Relaxed structures: P42/nmc ZrO2(001) on Fddd RuAl2(101)

6 cells of ZrO2(001) on 2 of RuAl2(101), with [110] along [10-1]; the film is strained by +4.4% and −2.1% in the plane and +0.1% along its normal. The learned potential PET-MAD placed the film on the substrate, for up to three pairs of terminations. DFT then relaxed up to 6 Å on each side of the interface, with the rest of the substrate held and the rest of the film rigid, and the same atoms of each slab alone.

The interface (88 Al, 84 O, 44 Ru and 42 Zr atoms), relaxed in r2SCAN+rVV10:
258
Lattice="4.9759 0 0 0 15.9251 0 0 0 53.76" pbc="T T F"
Al 3.57 3.375 6.736
Al 1.078 6.576 6.737
Al 3.57 11.338 6.736
Al 1.078 14.538 6.737
Al 3.672 0.454 6.862
Al 1.185 1.532 6.868
Al 3.672 8.416 6.862
Al 1.185 9.495 6.868
Ru 1.101 4.008 7.069
Ru 3.585 5.936 7.072
Ru 1.101 11.97 7.069
Ru 3.585 13.899 7.072
Al 4.96 2.662 8.922
Al 2.472 7.287 8.92
Al 4.96 10.625 8.922
Al 2.472 15.25 8.92
Ru 0.026 0.015 9.009
Ru 2.513 1.968 9.016
Al 2.559 4.578 8.982
Al 0.072 5.37 8.981
Ru 0.026 7.978 9.009
Ru 2.513 9.931 9.016
Al 2.559 12.54 8.982
Al 0.072 13.333 8.981
Al 1.446 0.626 11.027
Al 3.934 1.363 11.029
Al 1.402 3.335 11.027
Al 3.888 6.616 11.027
Al 1.446 8.589 11.027
Al 3.934 9.326 11.029
Al 1.402 11.297 11.027
Al 3.888 14.579 11.027
Ru 3.897 3.982 11.069
Ru 1.408 5.967 11.071
Ru 3.897 11.945 11.069
Ru 1.408 13.93 11.071
Ru 2.791 0 13.11
Ru 0.303 1.991 13.11
Al 2.791 2.621 13.11
Al 0.303 4.611 13.11
Al 2.791 5.342 13.11
Al 0.303 7.332 13.11
Ru 2.791 7.963 13.11
Ru 0.303 9.953 13.11
Al 2.791 10.583 13.11
Al 0.303 12.574 13.11
Al 2.791 13.304 13.11
Al 0.303 15.295 13.11
Al 4.169 0.63 15.181
Al 1.681 1.36 15.181
Al 4.169 3.351 15.181
Ru 1.681 3.981 15.181
Ru 4.169 5.972 15.181
Al 1.681 6.602 15.181
Al 4.169 8.593 15.181
Al 1.681 9.323 15.181
Al 4.169 11.314 15.181
Ru 1.681 11.944 15.181
Ru 4.169 13.934 15.181
Al 1.681 14.565 15.181
Ru 0.572 0 17.253
Ru 3.06 1.991 17.253
Al 0.572 2.621 17.253
Al 3.06 4.611 17.253
Al 0.572 5.342 17.253
Al 3.06 7.332 17.253
Ru 0.572 7.963 17.253
Ru 3.06 9.953 17.253
Al 0.572 10.583 17.253
Al 3.06 12.574 17.253
Al 0.572 13.304 17.253
Al 3.06 15.295 17.253
Al 1.95 0.63 19.324
Al 4.438 1.36 19.324
Al 1.95 3.351 19.324
Ru 4.438 3.981 19.324
Ru 1.95 5.972 19.324
Al 4.438 6.602 19.324
Al 1.95 8.593 19.324
Al 4.438 9.323 19.324
Al 1.95 11.314 19.324
Ru 4.438 11.944 19.324
Ru 1.95 13.934 19.324
Al 4.438 14.565 19.324
Ru 3.329 0 21.395
Ru 0.841 1.991 21.395
Al 3.329 2.621 21.395
Al 0.841 4.611 21.395
Al 3.329 5.342 21.395
Al 0.841 7.332 21.395
Ru 3.329 7.963 21.395
Ru 0.841 9.953 21.395
Al 3.329 10.583 21.395
Al 0.841 12.574 21.395
Al 3.329 13.304 21.395
Al 0.841 15.295 21.395
Al 2.222 6.608 23.44
Ru 2.219 11.932 23.435
Ru 4.724 13.938 23.441
Al 4.716 0.616 23.486
Al 2.229 1.375 23.489
Al 4.736 3.324 23.483
Ru 2.24 3.988 23.469
Ru 4.707 5.965 23.467
Al 4.67 8.585 23.466
Al 2.183 9.326 23.461
Al 4.719 11.295 23.466
Al 2.252 14.583 23.489
Ru 1.182 0.037 25.529
Al 3.649 4.622 25.53
Al 1.17 5.332 25.493
Al 3.575 7.323 25.538
Ru 1.065 7.94 25.532
Ru 3.563 9.888 25.515
Al 3.51 12.488 25.487
Al 1.024 13.342 25.512
Ru 3.659 2.009 25.584
Al 1.215 2.654 25.587
Al 1.146 10.614 25.587
Al 3.708 15.238 25.604
Ru 4.971 11.943 27.396
Ru 2.535 13.813 27.392
Al 0.054 1.349 27.527
Ru 0.197 4.004 27.526
Al 0.045 6.559 27.54
Al 2.342 8.547 27.522
Ru 2.517 6.058 27.591
Al 4.87 9.486 27.6
Al 2.584 0.318 27.712
Al 2.667 3.461 27.707
Al 0.046 14.407 27.849
Al 2.493 11.339 27.872
O 3.927 3.49 29.267
O 4.649 8.711 29.261
O 2.328 0.87 29.436
O 4.726 14.421 29.642
O 2.292 5.75 29.698
O 2.624 11.119 29.68
Zr 0.656 4.642 30.185
Zr 3.321 7.362 30.298
Zr 0.941 10.082 30.255
Zr 3.606 12.808 30.362
Zr 1.075 15.552 30.564
Zr 3.37 2.141 30.657
O 1.795 3.295 31.229
O 4.818 6.241 31.197
O 2.136 8.768 31.228
O 0.133 11.716 31.225
O 2.387 14.192 31.341
O 4.77 0.933 31.5
O 4.708 9.015 31.94
O 4.435 3.57 31.98
O 2.245 0.887 32.12
O 2.396 6.411 32.138
O 2.61 11.717 32.111
O 4.903 14.276 32.129
Zr 1.026 7.699 32.889
Zr 1.167 12.86 32.946
Zr 0.956 2.328 33.045
Zr 3.53 5.073 33.101
Zr 3.584 10.265 33.095
Zr 3.594 15.494 33.061
O 2.211 3.715 33.942
O 4.873 6.332 33.991
O 2.26 8.947 33.982
O 4.868 11.594 34.005
O 2.246 14.263 34.046
O 4.637 1.043 34.067
O 4.732 3.697 34.613
O 4.747 8.997 34.613
O 2.133 1.137 34.666
O 2.389 6.247 34.697
O 2.345 11.578 34.652
O 4.697 14.348 34.673
Zr 3.502 2.365 35.638
Zr 1.014 5.02 35.638
Zr 3.502 7.674 35.638
Zr 1.014 10.328 35.638
Zr 3.502 12.982 35.638
Zr 1.014 15.636 35.638
O 4.752 1.043 36.653
O 2.264 3.697 36.653
O 4.752 6.351 36.653
O 2.264 9.005 36.653
O 4.752 11.659 36.653
O 2.264 14.313 36.653
O 2.263 1.042 37.227
O 4.751 3.696 37.227
O 2.263 6.351 37.227
O 4.751 9.005 37.227
O 2.263 11.659 37.227
O 4.751 14.313 37.227
Zr 1.014 2.366 38.243
Zr 3.501 5.02 38.243
Zr 1.014 7.674 38.243
Zr 3.501 10.329 38.243
Zr 1.014 12.983 38.243
Zr 3.501 15.637 38.243
O 4.75 1.036 39.257
O 2.262 3.69 39.257
O 4.75 6.344 39.257
O 2.262 8.998 39.257
O 4.75 11.653 39.257
O 2.262 14.307 39.257
O 2.261 1.036 39.831
O 4.749 3.691 39.831
O 2.261 6.345 39.831
O 4.749 8.999 39.831
O 2.261 11.653 39.831
O 4.749 14.307 39.831
Zr 3.502 2.365 40.846
Zr 1.014 5.02 40.846
Zr 3.502 7.674 40.846
Zr 1.014 10.328 40.846
Zr 3.502 12.982 40.846
Zr 1.014 15.636 40.846
O 4.758 1.05 41.829
O 2.27 3.704 41.829
O 4.758 6.358 41.829
O 2.27 9.012 41.829
O 4.758 11.666 41.829
O 2.27 14.321 41.829
O 2.268 1.042 42.484
O 4.756 3.697 42.484
O 2.268 6.351 42.484
O 4.756 9.005 42.484
O 2.268 11.659 42.484
O 4.756 14.313 42.484
Zr 1.005 2.355 43.465
Zr 3.493 5.009 43.465
Zr 1.005 7.663 43.465
Zr 3.493 10.317 43.465
Zr 1.005 12.971 43.465
Zr 3.493 15.626 43.465
O 4.755 1.014 44.411
O 2.268 3.668 44.411
O 4.755 6.322 44.411
O 2.268 8.976 44.411
O 4.755 11.63 44.411
O 2.268 14.284 44.411
O 2.271 1.006 45.189
O 4.758 3.661 45.189
O 2.271 6.315 45.189
O 4.758 8.969 45.189
O 2.271 11.623 45.189
O 4.758 14.277 45.189
Zr 3.51 2.337 46.099
Zr 1.022 4.992 46.099
Zr 3.51 7.646 46.099
Zr 1.022 10.3 46.099
Zr 3.51 12.954 46.099
Zr 1.022 15.608 46.099
O 4.756 1.013 47.025
O 2.268 3.668 47.025
O 4.756 6.322 47.025
O 2.268 8.976 47.025
O 4.756 11.63 47.025
O 2.268 14.284 47.025

The strained slab of P42/nmc ZrO2(001) alone (84 O and 42 Zr atoms), relaxed in r2SCAN+rVV10:
126
Lattice="4.9759 0 0 0 15.9251 0 0 0 30.72" pbc="T T F"
O 2.693 1.693 6.553
O 0.205 4.347 6.553
O 2.693 7.001 6.553
O 0.205 9.655 6.553
O 2.694 12.309 6.553
O 0.205 14.964 6.552
Zr 1.51 0.389 7.443
Zr 3.998 3.043 7.444
Zr 1.51 5.698 7.444
Zr 3.998 8.352 7.444
Zr 1.51 11.006 7.444
Zr 3.999 13.661 7.443
O 0.085 1.529 8.32
O 2.572 4.183 8.32
O 0.085 6.837 8.32
O 2.573 9.491 8.32
O 0.085 12.146 8.32
O 2.573 14.8 8.319
O 2.408 1.246 9.267
O 4.896 3.9 9.267
O 2.408 6.554 9.267
O 4.896 9.208 9.267
O 2.408 11.863 9.267
O 4.896 14.517 9.267
Zr 0.939 2.354 10.194
Zr 3.427 5.008 10.194
Zr 0.939 7.662 10.194
Zr 3.427 10.317 10.194
Zr 0.939 12.971 10.194
Zr 3.427 15.625 10.194
O 4.722 1.012 11.15
O 2.234 3.666 11.15
O 4.722 6.32 11.15
O 2.234 8.975 11.15
O 4.722 11.628 11.149
O 2.235 14.283 11.149
O 2.22 0.994 11.813
O 4.708 3.648 11.813
O 2.22 6.303 11.813
O 4.708 8.957 11.813
O 2.22 11.611 11.813
O 4.709 14.265 11.812
Zr 3.421 2.362 12.796
Zr 0.933 5.016 12.796
Zr 3.421 7.671 12.796
Zr 0.933 10.325 12.796
Zr 3.421 12.979 12.796
Zr 0.933 15.633 12.796
O 4.671 1.039 13.811
O 2.183 3.693 13.811
O 4.671 6.348 13.811
O 2.183 9.002 13.811
O 4.671 11.656 13.811
O 2.183 14.31 13.811
O 2.182 1.039 14.385
O 4.67 3.693 14.385
O 2.182 6.347 14.385
O 4.67 9.002 14.385
O 2.182 11.656 14.385
O 4.67 14.31 14.385
Zr 0.932 2.363 15.4
Zr 3.42 5.017 15.4
Zr 0.932 7.671 15.4
Zr 3.42 10.325 15.4
Zr 0.932 12.98 15.4
Zr 3.42 15.634 15.4
O 4.668 1.033 16.415
O 2.181 3.687 16.415
O 4.668 6.341 16.415
O 2.181 8.995 16.415
O 4.668 11.649 16.415
O 2.181 14.304 16.415
O 2.18 1.033 16.989
O 4.668 3.687 16.989
O 2.18 6.342 16.989
O 4.668 8.996 16.989
O 2.18 11.65 16.989
O 4.668 14.304 16.989
Zr 3.421 2.362 18.003
Zr 0.933 5.016 18.003
Zr 3.421 7.671 18.003
Zr 0.933 10.325 18.003
Zr 3.421 12.979 18.003
Zr 0.933 15.633 18.003
O 4.677 1.047 18.986
O 2.189 3.701 18.986
O 4.677 6.355 18.986
O 2.189 9.009 18.986
O 4.677 11.663 18.986
O 2.189 14.317 18.986
O 2.187 1.039 19.641
O 4.675 3.693 19.641
O 2.187 6.348 19.641
O 4.675 9.002 19.641
O 2.187 11.656 19.641
O 4.675 14.31 19.641
Zr 0.924 2.351 20.622
Zr 3.412 5.006 20.622
Zr 0.924 7.66 20.622
Zr 3.412 10.314 20.622
Zr 0.924 12.968 20.622
Zr 3.412 15.622 20.622
O 4.675 1.01 21.569
O 2.187 3.665 21.569
O 4.675 6.319 21.569
O 2.187 8.973 21.569
O 4.675 11.627 21.569
O 2.187 14.281 21.569
O 2.189 1.003 22.347
O 4.677 3.657 22.347
O 2.189 6.312 22.347
O 4.677 8.966 22.347
O 2.189 11.62 22.347
O 4.677 14.274 22.347
Zr 3.429 2.334 23.257
Zr 0.941 4.988 23.257
Zr 3.429 7.642 23.257
Zr 0.941 10.297 23.257
Zr 3.429 12.951 23.257
Zr 0.941 15.605 23.257
O 4.675 1.01 24.183
O 2.187 3.664 24.183
O 4.675 6.318 24.183
O 2.187 8.973 24.183
O 4.675 11.627 24.183
O 2.187 14.281 24.183
